Relaxed point defects in Ba3La4O9 (R3)

Each is one defect in a periodic cell, named by the atoms that it adds and removes. Nearby atoms may have rearranged, and its site needn't be the most stable one. Unless it was free, the lattice is the bulk crystal's, which may come from another functional.

One interstitial Na atom (Ba9La12NaO27, atomic moments summing to 0.3 μB), loosely relaxed in r2SCAN:
49
Lattice="-3.1822 -1.8373 -9.0244 -9.5467 5.5118 0 0 11.0236 0" pbc="T T T"
Ba -6.413 3.645 -9.016
Ba -9.513 9.11 -8.992
Ba -3.288 9.194 -8.805
O -5.995 9.077 -8.255
O -5.191 5.923 -8.206
O -5.005 1.543 -8.102
O -11.444 5.987 -8.074
O -8.265 6.874 -8.131
O -12.057 9.081 -8.128
O -8.402 11.457 -8.146
O -11.357 12.508 -8.144
O -8.914 3.609 -8.006
La -3.194 5.505 -7.052
La -6.4 11.015 -7.027
La -9.567 5.5 -6.631
La -6.383 7.341 -6.554
La -3.184 1.801 -6.358
La -9.591 12.868 -6.357
O -5.018 5.949 -5.167
O -5.971 9.241 -5.156
O -5.118 1.393 -5.052
O -2.654 3.728 -5.122
O -8.253 11.412 -5.097
O -8.224 6.817 -5.032
O -1.886 6.865 -5.008
O -1.735 0.567 -4.892
O -9.049 3.717 -4.912
Ba -6.348 3.643 -4.41
Ba -9.619 9.154 -4.374
Ba -3.14 9.244 -4.44
La -3.204 5.468 -3.56
La -6.435 11.054 -3.554
La -9.475 5.535 -3.26
Ba -6.288 7.459 -3.162
Ba -9.622 12.828 -2.618
Ba -3.211 1.801 -2.542
O -7.029 12.989 -2.275
O -4.551 4.033 -2.208
O -1.287 5.022 -2.213
O -3.87 7.284 -2.167
O -4.527 10.561 -2.24
O -10.213 7.38 -2.069
O -7.643 9.521 -2.146
O -1.313 9.558 -2.117
O -7.528 5.452 -1.879
La -3.252 9.13 -0.879
La -6.398 3.66 -0.768
La -9.539 9.19 -0.751
Na -6.607 7.051 -0.386

One interstitial Ni atom (Ba9La12NiO27, charge +2), loosely relaxed in r2SCAN:
49
Lattice="-3.1822 -1.8373 -9.0244 -9.5467 5.5118 0 0 11.0236 0" pbc="T T T"
Ba -3.379 -1.654 -9.008
O -8.28 6.279 -8.824
O -5.067 0.89 -8.645
Ba -5.777 3.445 -8.498
O -6.536 8.912 -8.252
O -8.646 3.634 -8.195
O -11.56 5.966 -8.152
O -5.029 6.206 -8.131
O -8.591 11.419 -8.103
O -11.414 12.947 -7.955
O -2.933 3.524 -7.841
La -9.61 5.428 -7.053
La -6.524 10.954 -7.094
La -3.132 5.697 -6.964
La -6.383 7.328 -6.436
La -9.494 12.868 -6.31
La -3.178 1.777 -6.148
O -5.394 1.562 -5.566
O -8.478 6.984 -5.415
O -5.716 9.271 -5.309
O -1.887 0.108 -5.206
O -8.865 3.761 -5.156
O -4.875 5.973 -5.173
O -1.764 6.625 -4.969
O -8.188 11.444 -5.035
Ba -3.163 8.993 -4.455
O -2.787 3.345 -4.437
Ba -6.358 3.773 -4.381
Ba -9.632 9.279 -4.36
La -6.193 11.127 -3.681
La -9.641 5.478 -3.609
La -3.172 5.467 -3.377
Ba -6.674 7.471 -2.778
Ba -9.34 12.758 -2.631
O -7.68 5.058 -2.294
O -1.274 9.403 -2.349
O -7.671 9.862 -2.257
O -4.33 10.651 -2.299
O -6.602 12.995 -2.251
O -4.126 7.336 -2.201
O -9.897 7.42 -2.244
Ba -3.1 2.045 -1.992
O -1.309 5.197 -1.918
O -4.468 4.734 -1.518
La -3.102 9.058 -0.937
La -6.485 3.769 -0.7
Ni -4.85 6.44 -0.674
La -9.378 9.213 -0.742
Ba -6.033 10.914 -0.133

One interstitial Ni atom (Ba9La12NiO27, charge +4, atomic moments summing to 1.8 μB), loosely relaxed in r2SCAN:
49
Lattice="-3.1822 -1.8373 -9.0244 -9.5467 5.5118 0 0 11.0236 0" pbc="T T T"
O -8.865 6.353 -8.815
Ba -3.478 9.056 -8.635
O -8.364 11.691 -8.287
O -4.849 1.368 -8.182
O -9.018 3.759 -8.188
O -6.372 8.972 -8.207
O -11.385 5.657 -8.114
O -5.241 5.963 -8.079
O -11.957 8.977 -8.083
O -11.388 12.609 -8.01
La -6.43 11.052 -7.114
La -3.149 5.433 -7.009
La -3.189 1.802 -6.362
La -9.449 5.557 -6.373
La -6.223 7.404 -6.357
La -9.526 12.827 -6.357
O -5.483 9.325 -5.326
O -8.129 11.293 -5.316
O -5.148 1.49 -5.19
O -2.863 3.687 -5.127
O -4.848 6.122 -5.089
O -8.962 3.795 -4.971
O -8.161 6.945 -5.012
O -11.199 12.162 -4.996
O -11.203 5.981 -4.938
Ba -6.186 3.707 -4.493
Ba -9.654 9.24 -4.415
Ba -2.996 9.155 -4.43
La -6.353 11.104 -3.687
La -3.14 5.45 -3.515
La -9.421 5.645 -3.127
Ba -6.071 7.673 -2.885
Ba -9.596 12.786 -2.556
Ba -3.283 1.839 -2.48
O -3.525 7.413 -2.336
O -10.284 7.457 -2.25
O -7.725 9.691 -2.345
O -4.484 10.425 -2.346
O -6.959 12.987 -2.307
O -4.679 4.168 -2.211
O -1.317 5.044 -2.02
O -1.116 9.676 -1.891
O -7.62 5.886 -1.346
La -3.175 9.089 -0.868
La -6.466 3.657 -0.806
La -9.471 9.152 -0.826
Ba -6.293 10.987 -0.124
Ba -3.139 5.407 -0.031
Ni -6.807 6.838 -0.049

One interstitial Ni atom (Ba9La12NiO27), relaxed in r2SCAN:
49
Lattice="-3.1822 -1.8373 -9.0244 -9.5467 5.5118 0 0 11.0236 0" pbc="T T T"
Ba -3.27 9.204 -8.999
Ba -6.387 3.705 -8.933
Ba -9.575 9.183 -8.949
O -9.023 3.652 -8.38
O -8.215 6.894 -8.371
O -11.534 5.912 -8.277
O -5.791 9.128 -8.179
O -8.495 11.455 -8.068
O -11.452 12.627 -8.113
O -4.998 1.606 -7.97
O -5.209 5.948 -8.036
O -12.059 9.078 -8.011
La -9.625 5.498 -7.017
La -3.205 5.549 -6.977
La -6.402 11.047 -6.999
La -6.552 7.377 -6.371
La -9.624 12.895 -6.439
La -3.135 1.754 -6.314
O -8.756 7.159 -5.445
O -8.945 3.81 -5.272
O -6.056 9.323 -5.267
O -1.875 0.137 -5.129
O -4.784 6.36 -5.148
O -8.071 11.743 -5.067
O -4.947 1.11 -5.018
O -1.775 6.693 -5.003
O -2.727 3.574 -4.903
Ba -6.511 3.16 -4.539
Ba -3.372 8.984 -4.418
Ba -9.631 9.368 -4.363
Ni -6.11 5.87 -3.934
La -9.462 5.593 -3.643
La -6.392 10.857 -3.496
La -3.302 5.399 -3.43
Ba -9.613 12.824 -2.664
Ba -3.174 1.667 -2.637
O -7.263 5.183 -2.619
O -10.101 7.387 -2.218
O -4.47 10.385 -2.237
O -6.934 12.853 -2.227
O -1.307 5.125 -2.135
O -3.612 7.314 -2.061
O -1.111 9.666 -2.133
O -7.746 9.67 -2.012
O -4.281 3.879 -1.868
Ba -6.296 7.505 -1.545
La -6.338 3.659 -0.876
La -3.058 9.171 -0.775
La -9.662 9.223 -0.729

One interstitial Ni atom (Ba9La12NiO27, charge -2), loosely relaxed in r2SCAN:
49
Lattice="-3.1822 -1.8373 -9.0244 -9.5467 5.5118 0 0 11.0236 0" pbc="T T T"
Ba -6.486 3.749 -8.857
O -11.56 12.123 -8.701
O -5.154 5.964 -8.255
O -8.212 7.213 -8.258
O -8.266 11.609 -8.252
O -5.011 1.653 -8.205
O -11.698 5.989 -8.22
O -9.781 3.534 -8.135
O -5.611 9.105 -8.065
O -11.958 9.024 -7.992
La -9.63 5.678 -7.184
La -3.223 5.508 -7.1
La -6.329 11.069 -7.094
La -3.164 1.805 -6.373
La -6.387 7.212 -6.338
La -9.458 12.853 -6.314
Ni -8.029 4.127 -5.939
O -1.992 6.771 -5.44
O -8.107 11.172 -5.332
O -5.048 1.128 -5.222
O -11.288 5.837 -5.239
O -8.353 7.094 -5.103
O -4.906 5.97 -5.026
O -5.72 9.016 -4.873
O -2.808 3.533 -4.799
O -9.161 14.303 -4.519
Ba -9.633 9.214 -4.4
Ba -3.122 9.198 -4.39
Ba -5.938 3.577 -4.298
La -9.445 5.51 -3.637
La -6.377 10.963 -3.608
La -3.05 5.62 -3.506
Ba -6.273 7.412 -2.658
Ba -3.125 1.917 -2.455
O -7.573 5.151 -2.257
O -1.08 5.258 -2.274
O -4.407 10.672 -2.26
O -10.082 7.451 -2.243
O -3.662 7.495 -2.22
O -6.742 12.874 -2.218
O -7.594 9.622 -2.095
O -1.294 9.843 -2.087
Ba -9.419 13.106 -2.125
O -4.354 4.263 -2.046
La -6.336 3.744 -0.821
La -9.546 9.251 -0.813
La -3.157 9.317 -0.766
Ba -9.38 5.486 -0.005
Ba -6.36 11.17 -0.043

One interstitial Ni atom (Ba9La12NiO27, charge -1, atomic moments summing to 0.5 μB), loosely relaxed in r2SCAN:
49
Lattice="-3.1822 -1.8373 -9.0244 -9.5467 5.5118 0 0 11.0236 0" pbc="T T T"
Ba -6.374 3.765 -8.91
O -11.642 5.941 -8.255
O -8.186 7.252 -8.251
O -11.356 12.413 -8.25
O -4.997 1.578 -8.179
O -5.105 6.054 -8.219
O -8.32 11.503 -8.223
O -8.956 3.621 -8.12
O -5.623 9.115 -8.083
O -12.043 9.061 -8.039
La -9.624 5.814 -7.182
La -6.363 11.052 -7.086
La -3.233 5.531 -7.008
La -3.209 1.825 -6.382
La -9.563 12.683 -6.364
Ni -8.306 3.904 -6.273
La -6.382 7.298 -6.344
O -8.155 11.157 -5.29
O -5.093 1.222 -5.185
O -11.314 5.856 -5.222
O -1.981 6.791 -5.229
O -8.4 7.069 -5.171
O -4.944 5.981 -5.057
O -2.797 3.594 -4.903
O -5.749 9.071 -4.904
O -8.814 3.273 -4.564
Ba -9.658 9.192 -4.385
Ba -3.172 9.194 -4.385
Ba -6.108 3.62 -4.304
La -9.441 5.492 -3.658
La -6.397 10.994 -3.598
La -3.126 5.578 -3.475
Ba -3.132 1.873 -2.566
Ba -6.302 7.453 -2.601
O -10.083 7.39 -2.253
O -4.422 10.637 -2.292
Ba -9.436 13.037 -2.297
O -7.587 5.181 -2.194
O -1.155 5.221 -2.231
O -3.711 7.457 -2.166
O -1.274 9.756 -2.159
O -4.37 4.154 -2.054
O -7.652 9.644 -2.128
O -6.801 12.887 -2.135
La -6.297 3.779 -0.784
La -9.575 9.222 -0.823
La -3.168 9.302 -0.795
Ba -9.492 5.485 -0.039
Ba -6.403 11.163 -0.043

One interstitial Ni atom (Ba9La12NiO27, charge +1, atomic moments summing to 1 μB), loosely relaxed in r2SCAN:
49
Lattice="-3.1822 -1.8373 -9.0244 -9.5467 5.5118 0 0 11.0236 0" pbc="T T T"
Ba -9.538 9.185 -9.01
Ba -3.47 8.774 -8.857
O -9.053 3.69 -8.227
O -5.1 6.029 -8.212
O -5.926 9.105 -8.155
O -8.337 11.544 -8.195
O -4.99 1.567 -8.106
O -11.479 5.754 -8.118
O -12.011 8.958 -8.096
O -11.332 12.395 -8.071
O -8.188 7.092 -8.005
La -3.19 5.387 -7.035
La -6.39 11.058 -7.045
La -9.477 5.558 -6.793
La -3.161 1.781 -6.354
La -6.323 7.388 -6.376
La -9.556 12.871 -6.363
O -4.951 5.887 -5.18
O -8.182 11.383 -5.201
O -5.068 1.397 -5.069
O -2.659 3.689 -5.112
O -8.913 3.783 -5.109
O -5.702 9.261 -5.118
O -11.269 5.963 -5.023
O -8.172 6.888 -4.953
O -1.805 6.891 -4.973
Ba -6.299 3.636 -4.434
Ba -9.589 9.145 -4.383
Ba -3.108 9.215 -4.36
La -3.188 5.485 -3.567
La -6.406 11.043 -3.585
La -9.49 5.516 -3.396
Ba -6.293 7.477 -2.815
Ba -3.217 1.827 -2.583
Ba -9.653 12.778 -2.553
O -10.207 7.411 -2.266
O -7.037 12.98 -2.319
O -4.557 4.088 -2.208
O -3.734 7.364 -2.227
O -7.745 9.639 -2.209
O -4.531 10.564 -2.198
O -1.363 5.027 -2.071
O -1.327 9.586 -2.099
O -7.673 5.39 -1.805
La -6.371 3.607 -0.805
La -9.556 9.087 -0.774
La -3.324 9.138 -0.786
Ni -7.332 6.387 -0.186
Ba -3.21 5.483 -0.031

One interstitial Ni atom (Ba9La12NiO27, charge +3, atomic moments summing to 2.8 μB), loosely relaxed in r2SCAN:
49
Lattice="-3.1822 -1.8373 -9.0244 -9.5467 5.5118 0 0 11.0236 0" pbc="T T T"
Ba -3.468 9.013 -8.649
O -8.349 11.651 -8.294
O -4.897 1.474 -8.163
O -6.285 8.981 -8.194
O -9.098 3.704 -8.053
O -5.239 5.968 -8.07
O -11.918 8.944 -8.061
O -11.395 12.53 -8.054
O -11.442 5.59 -8.001
La -6.415 11.059 -7.128
La -3.144 5.395 -7.01
La -9.475 5.53 -6.415
La -9.529 12.831 -6.371
La -3.172 1.786 -6.342
La -6.21 7.414 -6.328
O -5.463 9.334 -5.297
O -8.112 11.286 -5.33
O -5.134 1.515 -5.154
O -2.787 3.679 -5.115
O -4.873 6.057 -5.092
O -8.174 6.96 -5.06
O -11.249 12.188 -5.042
O -9.005 3.79 -4.934
O -11.191 6.026 -4.903
Ba -6.229 3.723 -4.466
Ba -9.637 9.23 -4.407
Ba -2.946 9.197 -4.415
La -6.351 11.111 -3.689
La -3.125 5.447 -3.526
La -9.41 5.642 -3.138
Ba -6.046 7.707 -2.863
Ba -3.269 1.839 -2.51
Ba -9.62 12.794 -2.534
O -3.459 7.452 -2.402
O -7.751 9.72 -2.344
O -4.484 10.462 -2.331
O -6.98 13.018 -2.332
O -4.646 4.175 -2.189
O -10.274 7.463 -2.213
O -1.33 5.043 -1.985
O -1.139 9.677 -1.9
O -7.578 5.849 -1.491
La -6.454 3.67 -0.796
La -9.48 9.146 -0.792
La -3.22 9.087 -0.844
Ni -6.865 6.816 -0.064
Ba -6.301 10.982 -0.128
Ba -3.194 5.441 -0.002
O -5.647 8.199 -0.034
